Relaxed structures: I4/mcm Zr2Ni(110) on Fm-3m Cu(111)

3 cells of Zr2Ni(110) on 13 of Cu(111), with [1-1-3] along [3-41]; the film is strained by +0.4% and −0.2% in the plane and +0.1% along its normal. The learned potential PET-MAD placed the film on the substrate, for up to three pairs of terminations. DFT then relaxed up to 6 Å on each side of the interface, with the rest of the substrate held and the rest of the film rigid, and the same atoms of each slab alone.

The interface (78 Cu, 18 Ni and 36 Zr atoms), relaxed in r2SCAN+rVV10:
132
Lattice="-2.5239 8.7432 0 -6.3098 -6.5574 0 0 0 38.4" pbc="T T F"
Cu -6.309 -3.648 7.022
Cu -3.785 -3.648 7.022
Cu -7.571 -1.462 7.022
Cu -5.047 -1.462 7.022
Cu -2.523 -1.462 7.022
Cu -6.309 0.724 7.022
Cu -3.785 0.724 7.022
Cu -1.261 0.724 7.022
Cu -7.571 2.909 7.022
Cu -5.047 2.909 7.022
Cu -2.523 2.909 7.022
Cu -3.785 5.095 7.022
Cu -2.523 7.281 7.022
Cu -6.31 -5.106 9.05
Cu -5.048 -2.92 9.05
Cu -6.31 -0.734 9.05
Cu -3.786 -0.734 9.05
Cu -1.262 -0.734 9.05
Cu -7.572 1.452 9.05
Cu -5.048 1.452 9.05
Cu -2.524 1.452 9.05
Cu -6.31 3.638 9.05
Cu -3.786 3.638 9.05
Cu -1.262 3.638 9.05
Cu -5.048 5.823 9.05
Cu -2.524 5.823 9.05
Cu -5.043 -4.369 11.083
Cu -6.305 -2.184 11.083
Cu -3.781 -2.184 11.083
Cu -7.567 0.002 11.083
Cu -5.043 0.002 11.083
Cu -2.519 0.002 11.083
Cu -8.829 2.188 11.083
Cu -6.305 2.188 11.083
Cu -3.781 2.188 11.083
Cu -1.257 2.188 11.083
Cu -5.043 4.374 11.083
Cu -2.519 4.374 11.083
Cu -3.781 6.559 11.083
Cu -6.314 -3.641 13.141
Cu -3.781 -3.647 13.112
Cu -7.594 -1.451 13.136
Cu -5.071 -1.448 13.104
Cu -2.515 -1.433 13.106
Cu -3.792 0.748 13.139
Cu -1.257 0.756 13.132
Cu -5.036 2.911 13.133
Cu -2.524 2.927 13.121
Cu -3.78 5.109 13.144
Cu -6.308 0.75 13.156
Cu -7.584 2.919 13.162
Cu -2.515 7.287 13.163
Cu -5.012 -2.902 15.112
Cu -6.389 -0.735 15.146
Cu -3.825 -0.742 15.102
Cu -5.062 5.896 15.118
Cu -1.256 -0.635 15.15
Cu -2.54 1.514 15.182
Cu -6.254 3.62 15.152
Cu -1.287 3.64 15.187
Cu -3.753 3.653 15.193
Cu -6.308 -5.059 15.26
Cu -7.575 1.476 15.251
Cu -5.039 1.469 15.26
Cu -2.55 5.842 15.266
Cu -4.822 -4.343 17.127
Cu -6.226 -2.352 17.113
Cu -5.164 -0.162 17.101
Cu -2.739 0.052 17.092
Cu -4.907 4.56 17.099
Cu -3.885 6.773 17.129
Cu -6.255 -6.476 17.395
Cu -7.655 0.054 17.425
Cu -6.297 2.129 17.413
Cu -1.333 2.148 17.371
Cu -3.811 2.292 17.445
Cu -2.43 4.354 17.41
Cu -3.779 -2.157 18.126
Zr -5.929 -4.382 19.484
Zr -6.725 -1.427 19.505
Zr -1.714 0.003 19.478
Zr -4.673 0.663 19.502
Zr -5.506 3.722 19.497
Zr -3.438 5.788 19.503
Zr -7.603 1.454 20.461
Zr -2.568 2.912 20.456
Zr -3.818 -2.185 20.94
Ni -6.381 -2.926 21.643
Ni -3.183 0.393 21.643
Ni -5.085 2.184 21.615
Ni -6.986 3.974 21.645
Ni -1.929 5.459 21.618
Ni -3.784 7.29 21.644
Zr -0.669 1.087 22.343
Zr -5.751 -0.334 22.423
Zr -4.417 4.698 22.423
Zr -4.851 -3.266 23.917
Zr -2.793 -1.117 23.919
Zr -3.594 1.834 23.896
Zr -6.577 2.525 23.894
Zr -1.532 3.991 23.895
Zr -2.325 6.924 23.896
Zr -5.715 -0.372 25.406
Zr -0.667 1.085 25.406
Zr -4.453 4.728 25.406
Ni -6.346 -2.922 26.191
Ni -3.191 0.357 26.191
Ni -5.084 2.178 26.191
Ni -6.977 4 26.191
Ni -1.929 5.457 26.191
Ni -3.822 7.278 26.191
Zr -3.823 -2.191 26.986
Zr -7.609 1.452 26.986
Zr -2.561 2.909 26.986
Zr -5.95 -4.396 28.513
Zr -6.753 -1.442 28.518
Zr -1.706 0.015 28.518
Zr -4.688 0.705 28.513
Zr -5.491 3.658 28.518
Zr -3.426 5.805 28.513
Zr -3.829 -2.194 29.934
Zr -7.615 1.449 29.934
Zr -2.567 2.906 29.934
Ni -6.355 -2.918 30.769
Ni -3.197 0.363 30.771
Ni -5.093 2.182 30.769
Ni -6.983 4.006 30.771
Ni -1.935 5.463 30.771
Ni -3.831 7.283 30.769
Zr -5.717 -0.367 31.408
Zr -0.67 1.09 31.408
Zr -4.455 4.733 31.408

The strained slab of I4/mcm Zr2Ni(110) alone (18 Ni and 36 Zr atoms), relaxed in r2SCAN+rVV10:
54
Lattice="-2.5239 8.7432 0 -6.3098 -6.5574 0 0 0 25.6" pbc="T T F"
Zr -5.991 -4.454 6.877
Zr -6.708 -1.405 6.877
Zr -1.66 0.052 6.877
Zr -4.729 0.646 6.877
Zr -5.446 3.695 6.877
Zr -3.467 5.746 6.877
Zr -3.825 -2.202 8.059
Zr -7.611 1.441 8.059
Zr -2.563 2.898 8.059
Ni -6.347 -2.932 8.972
Ni -3.193 0.346 8.97
Ni -5.085 2.168 8.972
Ni -6.979 3.989 8.97
Ni -1.931 5.446 8.97
Ni -3.823 7.268 8.972
Zr -5.717 -0.383 9.761
Zr -0.669 1.075 9.761
Zr -4.455 4.718 9.761
Zr -4.851 -3.283 11.228
Zr -2.793 -1.129 11.229
Zr -3.588 1.817 11.228
Zr -6.579 2.514 11.229
Zr -1.531 3.971 11.229
Zr -2.327 6.918 11.228
Zr -5.714 -0.385 12.75
Zr -0.666 1.072 12.75
Zr -4.452 4.715 12.75
Ni -6.345 -2.935 13.535
Ni -3.19 0.344 13.535
Ni -5.083 2.165 13.535
Ni -6.976 3.987 13.535
Ni -1.928 5.444 13.535
Ni -3.821 7.265 13.535
Zr -3.822 -2.204 14.33
Zr -7.608 1.439 14.33
Zr -2.56 2.896 14.33
Zr -5.949 -4.409 15.857
Zr -6.753 -1.456 15.862
Zr -1.705 0.002 15.862
Zr -4.687 0.691 15.857
Zr -5.49 3.645 15.862
Zr -3.425 5.792 15.857
Zr -3.829 -2.207 17.278
Zr -7.614 1.436 17.278
Zr -2.567 2.893 17.278
Ni -6.354 -2.931 18.113
Ni -3.196 0.35 18.115
Ni -5.093 2.169 18.113
Ni -6.982 3.993 18.115
Ni -1.934 5.45 18.115
Ni -3.831 7.269 18.113
Zr -5.717 -0.38 18.752
Zr -0.669 1.077 18.752
Zr -4.455 4.72 18.752

The interface (78 Cu, 18 Ni and 36 Zr atoms), relaxed in r2SCAN+rVV10:
132
Lattice="-2.5239 8.7432 0 -6.3098 -6.5574 0 0 0 38.4" pbc="T T F"
Cu -6.309 -3.648 7.217
Cu -3.785 -3.648 7.217
Cu -7.571 -1.462 7.217
Cu -5.047 -1.462 7.217
Cu -2.523 -1.462 7.217
Cu -6.309 0.724 7.217
Cu -3.785 0.724 7.217
Cu -1.261 0.724 7.217
Cu -7.571 2.909 7.217
Cu -5.047 2.909 7.217
Cu -2.523 2.909 7.217
Cu -3.785 5.095 7.217
Cu -2.523 7.281 7.217
Cu -6.31 -5.106 9.244
Cu -5.048 -2.92 9.244
Cu -6.31 -0.734 9.244
Cu -3.786 -0.734 9.244
Cu -1.262 -0.734 9.244
Cu -7.572 1.452 9.244
Cu -5.048 1.452 9.244
Cu -2.524 1.452 9.244
Cu -6.31 3.638 9.244
Cu -3.786 3.638 9.244
Cu -1.262 3.638 9.244
Cu -5.048 5.823 9.244
Cu -2.524 5.823 9.244
Cu -5.043 -4.369 11.277
Cu -6.305 -2.184 11.277
Cu -3.781 -2.184 11.277
Cu -7.567 0.002 11.277
Cu -5.043 0.002 11.277
Cu -2.519 0.002 11.277
Cu -8.829 2.188 11.277
Cu -6.305 2.188 11.277
Cu -3.781 2.188 11.277
Cu -1.257 2.188 11.277
Cu -5.043 4.374 11.277
Cu -2.519 4.374 11.277
Cu -3.781 6.559 11.277
Cu -6.308 -3.634 13.319
Cu -3.785 -3.64 13.329
Cu -7.586 -1.459 13.333
Cu -2.534 -1.467 13.348
Cu -5.054 -1.419 13.304
Cu -6.324 0.744 13.345
Cu -3.788 0.738 13.333
Cu -1.285 0.716 13.313
Cu -7.58 2.912 13.319
Cu -5.039 2.904 13.308
Cu -2.509 2.916 13.338
Cu -3.794 5.112 13.335
Cu -2.521 7.286 13.338
Cu -6.379 -5.121 15.307
Cu -5.042 -2.781 15.3
Cu -6.266 3.604 15.322
Cu -3.792 3.645 15.334
Cu -6.363 -0.718 15.367
Cu -3.761 -0.706 15.39
Cu -1.249 -0.745 15.371
Cu -7.576 1.506 15.44
Cu -5.073 1.454 15.406
Cu -2.527 1.488 15.396
Cu -1.207 3.642 15.413
Cu -5.067 5.816 15.448
Cu -2.542 5.846 15.403
Cu -5.07 -4.284 17.023
Cu -5.093 -0.103 17.344
Cu -2.542 4.301 17.312
Cu -2.434 0.001 17.382
Cu -7.56 0.054 17.43
Cu -3.815 2.175 17.4
Cu -6.305 -6.475 17.517
Cu -5.068 4.29 17.492
Cu -3.817 6.584 17.516
Cu -3.744 -2.223 17.581
Cu -1.262 2.248 17.602
Cu -6.285 2.116 17.826
Cu -6.323 -2.182 17.913
Zr -5.032 -4.593 19.424
Zr -3.792 0.51 19.504
Zr -2.458 5.555 19.535
Ni -6.279 -0.225 19.664
Ni -1.218 1.106 19.733
Ni -8.098 1.537 19.723
Ni -3.118 3.054 19.656
Ni -5.045 4.982 19.782
Ni -4.489 -2.024 19.865
Zr -1.855 -1.33 20.7
Zr -5.642 2.355 20.736
Zr -6.94 -2.835 20.76
Zr -6.066 -5.72 22.174
Zr -3.973 -3.513 22.193
Zr -4.821 -0.589 22.215
Zr -7.752 0.125 22.216
Zr -2.705 1.581 22.201
Zr -3.549 4.492 22.217
Zr -6.915 -2.799 23.744
Zr -1.862 -1.333 23.732
Zr -5.653 2.314 23.735
Ni -4.39 -2.063 24.502
Ni -6.283 -0.242 24.502
Ni -1.235 1.215 24.502
Ni -8.176 1.58 24.502
Ni -3.128 3.037 24.502
Ni -5.021 4.858 24.502
Zr -5.021 -4.614 25.287
Zr -3.759 0.487 25.287
Zr -2.497 5.587 25.287
Zr -2.906 -2.409 26.803
Zr -5.88 -1.713 26.803
Zr -0.832 -0.256 26.803
Zr -6.692 1.234 26.803
Zr -1.644 2.691 26.803
Zr -4.618 3.387 26.803
Zr -5.025 -4.609 28.31
Zr -3.763 0.492 28.31
Zr -2.501 5.592 28.31
Ni -4.391 -2.056 29.083
Ni -6.286 -0.237 29.083
Ni -1.238 1.221 29.083
Ni -8.177 1.587 29.083
Ni -3.13 3.044 29.083
Ni -5.024 4.864 29.083
Zr -6.918 -2.785 30.03
Zr -1.87 -1.328 30.03
Zr -5.656 2.315 30.03
Zr -6.011 -5.624 31.194
Zr -4.046 -3.578 31.185
Zr -4.749 -0.524 31.194
Zr -7.832 0.065 31.185
Zr -2.784 1.522 31.185
Zr -3.487 4.577 31.194

The strained slab of I4/mcm Zr2Ni(110) alone (18 Ni and 36 Zr atoms), relaxed in r2SCAN+rVV10:
54
Lattice="-2.5239 8.7432 0 -6.3098 -6.5574 0 0 0 25.6" pbc="T T F"
Zr -5.022 -4.659 6.908
Zr -3.76 0.441 6.908
Zr -2.498 5.542 6.908
Ni -4.394 -2.109 7.456
Ni -6.285 -0.288 7.465
Ni -1.238 1.169 7.465
Ni -8.179 1.534 7.456
Ni -3.132 2.991 7.456
Ni -5.023 4.812 7.465
Zr -6.917 -2.84 8.336
Zr -1.869 -1.383 8.336
Zr -5.655 2.26 8.336
Zr -6.059 -5.74 9.744
Zr -3.987 -3.584 9.746
Zr -4.797 -0.64 9.744
Zr -7.773 0.059 9.746
Zr -2.725 1.517 9.746
Zr -3.535 4.46 9.744
Zr -6.916 -2.84 11.297
Zr -1.868 -1.383 11.297
Zr -5.654 2.26 11.297
Ni -4.392 -2.112 12.061
Ni -6.285 -0.291 12.061
Ni -1.237 1.166 12.061
Ni -8.178 1.531 12.061
Ni -3.13 2.988 12.061
Ni -5.023 4.809 12.061
Zr -5.023 -4.662 12.846
Zr -3.761 0.438 12.846
Zr -2.499 5.538 12.846
Zr -2.908 -2.458 14.362
Zr -5.882 -1.762 14.362
Zr -0.834 -0.305 14.362
Zr -6.694 1.185 14.362
Zr -1.646 2.642 14.362
Zr -4.62 3.338 14.362
Zr -5.027 -4.657 15.868
Zr -3.765 0.443 15.868
Zr -2.503 5.543 15.868
Ni -4.393 -2.105 16.641
Ni -6.288 -0.286 16.642
Ni -1.24 1.172 16.642
Ni -8.179 1.538 16.641
Ni -3.131 2.995 16.641
Ni -5.026 4.815 16.642
Zr -6.92 -2.834 17.588
Zr -1.872 -1.377 17.588
Zr -5.658 2.266 17.588
Zr -4.048 -3.627 18.744
Zr -7.834 0.016 18.744
Zr -2.786 1.473 18.744
Zr -6.013 -5.673 18.753
Zr -4.751 -0.573 18.753
Zr -3.489 4.528 18.753
